Relaxed structures from a DFT study of C on Si's site at the perfect screw dislocation in Si (Fd-3m)

They can include metastable forms and reference structures, such as a clean host or a free molecule. Learned potentials proposed many of the starting structures, and made any amorphous part.

The defect in the dipole's cell (CSi575), relaxed in r2SCAN:
576
Lattice="20.3435 -18.8596 1.9249 19.8426 18.8596 -1.9245 0 0 15.3992" pbc="T T T"
Si 28.898 9.814 -0.954
Si 13.279 8.965 -0.688
Si 26.66 9.076 -0.731
Si 13.277 6.608 -0.625
Si 15.5 9.773 -0.55
Si 24.411 13.015 -0.574
Si 17.762 5.876 -0.459
Si 24.439 5.928 -0.529
Si 19.973 9.041 -0.49
Si 22.195 9.847 -0.533
Si 15.502 12.132 -0.518
Si 22.189 12.206 -0.482
Si 19.981 6.683 -0.448
Si 17.721 12.937 -0.443
Si 17.791 3.521 -0.319
Si 17.701 15.294 -0.313
Si 19.912 16.112 -0.292
Si 13.571 -0.457 0.049
Si 15.737 0.356 -0.03
Si 39.062 0.399 0.006
Si 19.85 18.467 -0.048
Si 5.594 0.446 0.079
Si 28.775 0.522 0.286
Si 24.615 -3.543 0.396
Si 13.507 -2.816 0.359
Si 5.484 2.791 0.356
Si 34.533 3.477 0.386
Si 26.843 -2.72 0.538
Si 32.313 2.65 0.509
Si 11.32 -3.703 0.644
Si 7.716 3.512 0.607
Si 11.31 -6.023 0.719
Si 7.706 5.886 0.702
Si 29.137 -6.67 0.839
Si 30.017 6.669 0.847
Si 29.129 -9.034 0.921
Si 30.029 9.028 0.924
Si 9.058 -6.686 1.044
Si 9.921 6.654 1.049
Si 9.915 9.018 0.971
Si 31.354 -5.902 1.186
Si 27.751 3.684 1.246
Si 27.764 6.004 1.172
Si 12.154 9.76 1.193
Si 25.549 9.853 1.242
Si 31.349 -3.527 1.282
Si 14.408 5.843 1.347
Si 25.545 12.219 1.302
Si 6.763 -2.662 1.378
Si 12.204 2.676 1.351
Si 16.631 6.645 1.441
Si 23.324 6.709 1.407
Si 16.623 9.003 1.392
Si 23.32 9.067 1.375
Si 18.846 9.808 1.434
Si 14.377 12.913 1.395
Si 4.542 -3.479 1.499
Si 33.581 -2.802 1.532
Si 25.566 2.793 1.53
Si 14.426 3.483 1.493
Si 21.104 5.904 1.484
Si 18.837 12.165 1.477
Si 21.056 12.972 1.466
Si 10.286 -0.55 1.603
Si 18.915 2.735 1.64
Si 21.127 3.547 1.617
Si 21.027 15.328 1.605
Si 33.474 -0.457 1.809
Si 25.498 0.434 1.841
Si 23.335 -0.385 1.917
Si 12.406 0.351 1.883
Si 18.988 0.383 1.905
Si 35.699 0.362 1.91
Si 2.188 0.451 1.893
Si 16.785 -0.441 1.955
Si 6.674 -0.336 2.026
Si 19.266 -9.162 2.103
Si 19.16 -16.105 2.176
Si 21.348 -15.24 2.167
Si 21.279 -3.542 2.206
Si 16.837 -2.796 2.184
Si 21.32 -12.859 2.288
Si 19.123 -6.777 2.282
Si 21.304 -5.895 2.341
Si 14.623 -3.595 2.289
Si 23.486 -2.727 2.255
Si 35.658 2.706 2.263
Si 4.356 3.584 2.28
Si 16.887 -12.215 2.364
Si 23.558 -12.141 2.41
Si 16.973 -9.865 2.364
Si 23.464 -9.793 2.387
Si 14.639 -5.951 2.417
Si 14.664 -13.022 2.461
Si 25.714 -8.988 2.545
Si 25.771 -6.637 2.507
Si 10.156 -2.774 2.512
Si 12.423 -9.093 2.623
Si 12.422 -6.745 2.629
Si 28.029 -3.502 2.583
Si 31.158 3.482 2.555
Si 28.012 -5.87 2.699
Si 8.812 2.869 2.654
Si 31.158 5.847 2.694
Si 28.801 0.56 2.808
Si 8.709 0.563 2.93
Si 28.899 9.828 2.902
Si 7.937 -5.866 3.036
Si 11.056 5.85 3.043
Si 32.505 -6.749 3.109
Si 28.909 2.866 3.084
Si 26.667 9.075 3.147
Si 7.946 -3.496 3.154
Si 30.241 -2.775 3.226
Si 11.061 3.483 3.183
Si 13.282 6.633 3.231
Si 26.663 6.716 3.158
Si 13.273 8.996 3.168
Si 24.439 5.932 3.329
Si 15.5 9.781 3.301
Si 22.193 9.84 3.316
Si 15.495 12.137 3.332
Si 24.408 13.008 3.265
Si 34.711 -3.591 3.449
Si 17.755 5.869 3.389
Si 19.976 6.678 3.398
Si 19.97 9.035 3.358
Si 22.187 12.199 3.364
Si 17.714 12.942 3.41
Si 3.39 -2.701 3.478
Si 15.565 2.692 3.476
Si 17.78 3.511 3.527
Si 24.455 3.576 3.455
Si 17.692 15.299 3.542
Si 36.923 -2.784 3.553
Si 22.245 2.765 3.563
Si 19.903 16.111 3.565
Si 26.767 -0.341 3.713
Si 3.234 -0.355 3.81
Si 36.874 -0.43 3.783
Si 15.61 0.347 3.829
Si 22.29 0.413 3.83
Si 39.081 0.389 3.834
Si 19.83 18.462 3.83
Si 13.383 -0.464 3.931
Si 20.101 -0.409 3.858
Si 5.405 0.443 3.897
Si 32.496 0.354 3.857
Si 22.478 -16.046 4.075
Si 18.032 -15.339 4.137
Si 17.968 -3.616 4.104
Si 20.164 -2.762 4.102
Si 30.377 -0.551 4.136
Si 20.226 -9.824 4.215
Si 18 -5.988 4.221
Si 24.633 -3.489 4.242
Si 13.494 -2.81 4.208
Si 5.468 2.801 4.206
Si 18.012 -12.982 4.27
Si 24.685 -12.924 4.334
Si 20.234 -12.174 4.265
Si 15.824 -9.091 4.325
Si 22.439 -9.025 4.346
Si 15.769 -6.74 4.323
Si 22.433 -6.664 4.292
Si 34.521 3.487 4.251
Si 13.548 -12.243 4.431
Si 24.653 -5.853 4.392
Si 26.852 -2.667 4.362
Si 32.299 2.679 4.391
Si 26.905 -12.145 4.503
Si 13.585 -9.891 4.479
Si 26.87 -9.791 4.497
Si 11.261 -3.529 4.458
Si 7.654 3.689 4.491
Si 11.271 -5.904 4.555
Si 7.666 6.009 4.566
Si 29.137 -6.685 4.69
Si 30.025 6.651 4.686
Si 29.111 -9.042 4.755
Si 9.913 9.029 4.816
Si 30.041 9.014 4.758
Si 9.054 -6.668 4.902
Si 9.918 6.67 4.894
Si 31.392 -6.023 5.018
Si 27.808 5.886 5.035
Si 31.408 -3.704 5.094
Si 27.814 3.51 5.131
Si 12.147 9.777 5.067
Si 25.537 9.876 5.091
Si 6.772 -2.693 5.199
Si 12.213 2.646 5.229
Si 14.407 5.828 5.196
Si 16.621 9 5.242
Si 23.317 9.068 5.227
Si 25.532 12.231 5.154
Si 4.546 -3.49 5.336
Si 14.434 3.463 5.348
Si 21.096 5.906 5.333
Si 16.629 6.64 5.291
Si 23.315 6.71 5.258
Si 18.846 9.806 5.283
Si 18.841 12.165 5.324
Si 14.378 12.914 5.254
Si 21.062 12.974 5.314
Si 33.594 -2.813 5.379
Si 25.581 2.787 5.381
Si 8.689 0.533 5.453
Si 18.907 2.732 5.485
Si 21.118 3.55 5.463
Si 21.038 15.332 5.452
Si 33.662 -0.454 5.69
Si 6.569 -0.368 5.731
Si 18.969 0.379 5.73
Si 25.689 0.442 5.659
Si 16.786 -0.461 5.751
Si 23.463 -0.374 5.76
Si 2.193 0.423 5.804
Si 35.828 0.361 5.768
Si 12.303 0.319 5.877
Si 19.165 -16.121 6.023
Si 21.374 -15.304 6.044
Si 16.839 -2.82 6.012
Si 14.622 -3.607 6.131
Si 21.29 -3.534 6.062
Si 23.505 -2.717 6.114
Si 35.676 2.702 6.106
Si 4.356 3.576 6.139
Si 21.353 -12.951 6.181
Si 16.889 -12.213 6.222
Si 19.109 -9.058 6.188
Si 19.098 -6.707 6.184
Si 21.314 -5.891 6.197
Si 14.667 -13.016 6.322
Si 23.573 -12.153 6.258
Si 16.891 -9.857 6.268
Si 23.561 -9.798 6.287
Si 14.643 -5.962 6.255
Si 12.437 -9.095 6.431
Si 25.785 -9.015 6.42
Si 12.418 -6.739 6.428
Si 25.781 -6.653 6.355
Si 28.006 -3.5 6.406
Si 8.818 2.758 6.36
Si 31.126 3.482 6.436
Si 28.006 -5.867 6.545
Si 10.167 -2.885 6.505
Si 31.141 5.851 6.554
Si 30.359 -0.579 6.658
Si 28.913 9.812 6.746
Si 10.267 -0.578 6.78
Si 7.922 -5.863 6.895
Si 30.255 -2.885 6.934
Si 11.037 5.847 6.886
Si 32.497 -6.728 7.007
Si 7.918 -3.497 7.033
Si 11.027 3.478 7.004
Si 26.656 6.727 6.959
Si 13.27 8.965 7.013
Si 26.67 9.077 6.968
Si 28.917 2.757 7.079
Si 13.275 6.609 7.075
Si 24.412 13.013 7.126
Si 17.761 5.874 7.241
Si 24.44 5.928 7.17
Si 19.972 9.04 7.209
Si 15.494 9.773 7.151
Si 22.195 9.846 7.167
Si 15.5 12.132 7.183
Si 22.189 12.205 7.217
Si 34.706 -3.592 7.305
Si 3.41 -2.709 7.328
Si 15.585 2.688 7.332
Si 24.451 3.572 7.3
Si 19.98 6.682 7.252
Si 17.719 12.936 7.258
Si 36.917 -2.782 7.414
Si 22.239 2.766 7.404
Si 17.79 3.518 7.38
Si 17.7 15.293 7.389
Si 19.911 16.11 7.411
Si 32.394 0.323 7.562
Si 22.288 0.413 7.635
Si 13.573 -0.463 7.748
Si 3.364 -0.361 7.684
Si 20.082 -0.407 7.685
Si 26.665 -0.371 7.707
Si 36.872 -0.432 7.683
Si 15.743 0.339 7.669
Si 39.061 0.39 7.71
Si 19.851 18.465 7.658
Si 5.593 0.444 7.781
Si 20.156 -2.759 7.95
Si 22.487 -16.085 7.959
Si 18.042 -15.337 7.983
Si 17.949 -3.581 7.972
Si 28.784 0.533 7.987
Si 18.015 -12.984 8.123
Si 20.232 -12.176 8.113
Si 22.436 -6.664 8.148
Si 17.973 -5.937 8.105
Si 24.644 -3.505 8.096
Si 13.513 -2.823 8.058
Si 5.482 2.788 8.059
Si 34.528 3.471 8.089
Si 24.689 -12.929 8.194
Si 20.223 -9.823 8.155
Si 15.767 -9.086 8.215
Si 22.441 -9.02 8.196
Si 15.753 -6.731 8.183
Si 24.658 -5.863 8.241
Si 26.864 -2.695 8.24
Si 32.309 2.648 8.212
Si 13.532 -12.232 8.287
Si 13.539 -9.868 8.348
Si 11.325 -3.707 8.342
Si 7.714 3.512 8.309
Si 26.903 -12.127 8.404
Si 26.902 -9.777 8.398
Si 11.317 -6.027 8.418
Si 7.705 5.887 8.405
Si 29.139 -6.669 8.539
Si 30.021 6.67 8.547
Si 29.137 -9.033 8.619
Si 30.045 9.028 8.628
Si 9.063 -6.688 8.743
Si 9.904 9.018 8.681
Si 9.92 6.653 8.751
Si 31.355 -5.901 8.886
Si 27.753 3.686 8.947
Si 27.767 6.006 8.871
Si 12.147 9.761 8.898
Si 25.551 9.851 8.94
Si 31.35 -3.526 8.982
Si 12.204 2.674 9.049
Si 14.408 5.84 9.045
Si 25.547 12.216 9.001
Si 6.764 -2.663 9.078
Si 16.629 6.644 9.14
Si 23.324 6.708 9.106
Si 16.621 9.002 9.091
Si 23.321 9.066 9.074
Si 18.843 9.807 9.133
Si 14.376 12.915 9.096
Si 4.543 -3.482 9.2
Si 33.582 -2.801 9.232
Si 25.567 2.795 9.231
Si 14.427 3.478 9.189
Si 21.104 5.903 9.183
Si 18.837 12.163 9.177
Si 21.055 12.97 9.166
Si 10.286 -0.552 9.302
Si 18.915 2.731 9.339
Si 21.126 3.545 9.317
Si 21.027 15.325 9.306
Si 33.475 -0.456 9.51
Si 25.5 0.436 9.541
Si 23.335 -0.382 9.618
Si 12.407 0.348 9.581
Si 2.189 0.445 9.616
Si 18.989 0.38 9.605
Si 35.7 0.362 9.611
Si 16.789 -0.455 9.66
Si 6.675 -0.338 9.727
Si 19.157 -16.118 9.881
Si 21.367 -15.298 9.901
Si 21.279 -3.544 9.909
Si 16.846 -2.816 9.898
Si 21.348 -12.946 10.032
Si 19.093 -6.713 10.044
Si 14.627 -3.6 9.993
Si 23.488 -2.725 9.955
Si 35.658 2.706 9.965
Si 4.357 3.58 9.986
Si 16.888 -12.221 10.075
Si 23.566 -12.147 10.105
Si 16.888 -9.863 10.129
Si 23.56 -9.791 10.137
Si 19.107 -9.064 10.123
Si 14.645 -5.954 10.124
Si 21.308 -5.898 10.051
Si 14.664 -13.025 10.164
Si 25.785 -6.628 10.215
Si 10.158 -2.777 10.21
Si 12.447 -9.094 10.335
Si 25.776 -8.983 10.279
Si 12.428 -6.746 10.332
Si 28.038 -3.495 10.285
Si 31.158 3.483 10.258
Si 28.022 -5.863 10.404
Si 8.812 2.868 10.354
Si 31.158 5.848 10.396
Si 28.803 0.562 10.51
Si 8.711 0.561 10.63
Si 28.9 9.827 10.601
Si 7.939 -5.868 10.735
Si 11.055 5.849 10.744
Si 32.503 -6.747 10.811
Si 28.909 2.868 10.786
Si 26.667 9.074 10.845
Si 7.948 -3.499 10.853
Si 30.247 -2.771 10.929
Si 11.061 3.482 10.882
Si 13.281 6.632 10.93
Si 26.663 6.716 10.857
Si 13.271 8.996 10.869
Si 24.439 5.932 11.029
Si 15.499 9.781 11.001
Si 22.193 9.839 11.013
Si 15.495 12.138 11.032
Si 24.409 13.003 10.965
Si 17.755 5.868 11.088
Si 19.976 6.677 11.097
Si 19.97 9.034 11.056
Si 22.188 12.197 11.064
Si 17.714 12.943 11.109
Si 34.711 -3.587 11.151
Si 3.392 -2.711 11.182
Si 15.565 2.691 11.173
Si 17.78 3.511 11.225
Si 24.455 3.576 11.155
Si 17.692 15.3 11.242
Si 36.924 -2.779 11.255
Si 22.244 2.765 11.263
Si 19.904 16.112 11.264
Si 26.768 -0.341 11.414
Si 3.238 -0.368 11.52
Si 36.877 -0.422 11.486
Si 15.609 0.347 11.526
Si 22.289 0.414 11.532
Si 39.084 0.398 11.537
Si 19.831 18.464 11.53
Si 13.383 -0.465 11.63
Si 20.1 -0.408 11.559
Si 5.405 0.441 11.599
Si 32.499 0.358 11.557
Si 22.479 -16.054 11.82
Si 18.032 -15.338 11.84
Si 17.969 -3.615 11.847
Si 20.163 -2.761 11.806
Si 30.38 -0.548 11.838
Si 24.633 -3.49 11.943
Si 13.494 -2.81 11.908
Si 5.47 2.799 11.91
Si 18.012 -12.982 11.983
Si 24.683 -12.929 12.034
Si 20.234 -12.174 11.969
Si 15.77 -6.737 12.04
Si 22.432 -6.665 12.003
Si 18.001 -5.987 11.994
Si 34.522 3.49 11.952
Si 13.547 -12.241 12.136
Si 20.224 -9.827 12.098
Si 15.824 -9.088 12.099
Si 22.44 -9.025 12.05
Si 24.653 -5.853 12.095
Si 26.852 -2.668 12.062
Si 32.3 2.681 12.093
Si 26.903 -12.147 12.209
Si 13.585 -9.889 12.22
Si 26.865 -9.793 12.242
Si 11.261 -3.53 12.157
Si 7.656 3.687 12.194
Si 11.272 -5.904 12.255
Si 7.665 6.006 12.27
Si 29.138 -6.684 12.396
Si 30.021 6.651 12.387
Si 29.108 -9.042 12.479
Si 9.917 9.027 12.525
Si 30.028 9.014 12.464
Si 9.055 -6.669 12.602
Si 9.918 6.668 12.595
Si 31.394 -6.019 12.722
Si 27.805 5.885 12.735
Si 31.412 -3.698 12.797
Si 27.811 3.509 12.831
Si 12.15 9.777 12.771
Si 25.534 9.875 12.789
Si 6.773 -2.695 12.898
Si 12.214 2.646 12.927
Si 14.408 5.829 12.894
Si 16.624 9 12.939
Si 23.314 9.068 12.925
Si 25.532 12.229 12.854
Si 4.55 -3.498 13.037
Si 14.434 3.465 13.045
Si 21.096 5.907 13.032
Si 16.63 6.64 12.99
Si 23.315 6.711 12.957
Si 18.848 9.806 12.981
Si 18.842 12.165 13.022
Si 14.379 12.916 12.954
Si 21.063 12.974 13.013
Si 33.6 -2.801 13.081
Si 25.579 2.784 13.082
Si 8.691 0.532 13.152
Si 18.906 2.735 13.184
Si 21.117 3.552 13.163
Si 21.039 15.332 13.15
Si 6.571 -0.37 13.431
Si 33.674 -0.436 13.391
Si 18.968 0.383 13.43
Si 25.686 0.438 13.36
Si 16.781 -0.443 13.455
Si 23.461 -0.378 13.461
Si 2.191 0.43 13.502
Si 35.842 0.39 13.469
Si 12.303 0.32 13.576
Si 19.17 -16.107 13.729
Si 16.829 -2.795 13.724
Si 21.357 -15.246 13.777
Si 14.618 -3.601 13.835
Si 21.286 -3.535 13.764
Si 23.5 -2.722 13.815
Si 35.705 2.742 13.805
Si 4.354 3.582 13.839
Si 21.323 -12.863 13.931
Si 16.883 -12.209 13.932
Si 19.128 -6.785 13.948
Si 21.307 -5.892 13.906
Si 14.663 -13.015 14.026
Si 23.565 -12.15 13.953
Si 16.963 -9.861 14.03
Si 23.471 -9.803 14.031
Si 14.639 -5.955 13.963
Si 12.419 -9.092 14.145
Si 12.414 -6.735 14.133
Si 25.771 -6.659 14.06
Si 28.002 -3.505 14.107
Si 8.821 2.755 14.06
Si 31.121 3.478 14.136
Si 19.259 -9.17 14.208
Si 25.725 -9.017 14.153
Si 27.998 -5.871 14.248
Si 10.165 -2.884 14.204
Si 31.135 5.848 14.254
Si 30.36 -0.58 14.359
Si 10.268 -0.578 14.48
Si 7.92 -5.862 14.594
Si 30.251 -2.886 14.635
Si 11.039 5.846 14.586
Si 32.499 -6.727 14.708
Si 7.917 -3.497 14.732
Si 11.029 3.477 14.704
Si 26.654 6.727 14.66
Si 28.911 2.751 14.779
Si 34.708 -3.588 15.005
Si 3.411 -2.71 15.023
Si 15.582 2.7 15.033
Si 24.45 3.572 14.999
Si 36.918 -2.777 15.113
Si 22.238 2.767 15.103
Si 32.396 0.325 15.261
Si 22.287 0.414 15.334
Si 3.366 -0.363 15.375
Si 20.081 -0.403 15.384
Si 26.654 -0.388 15.408
Si 36.874 -0.425 15.381
Si 20.154 -2.753 15.649
Si 22.482 -16.071 15.658
Si 18.08 -15.274 15.683
Si 17.946 -3.57 15.669
Si 18.071 -12.893 15.824
Si 20.23 -11.833 15.826
Si 22.369 -6.748 15.845
Si 17.976 -5.926 15.803
Si 24.68 -12.922 15.894
C 20.221 -9.825 15.854
Si 15.76 -9.092 15.916
Si 22.117 -9.137 15.881
Si 15.756 -6.733 15.883
Si 24.61 -5.919 15.94
Si 13.524 -12.233 15.988
Si 26.897 -12.128 16.104
Si 13.529 -9.869 16.051
Si 26.888 -9.777 16.098
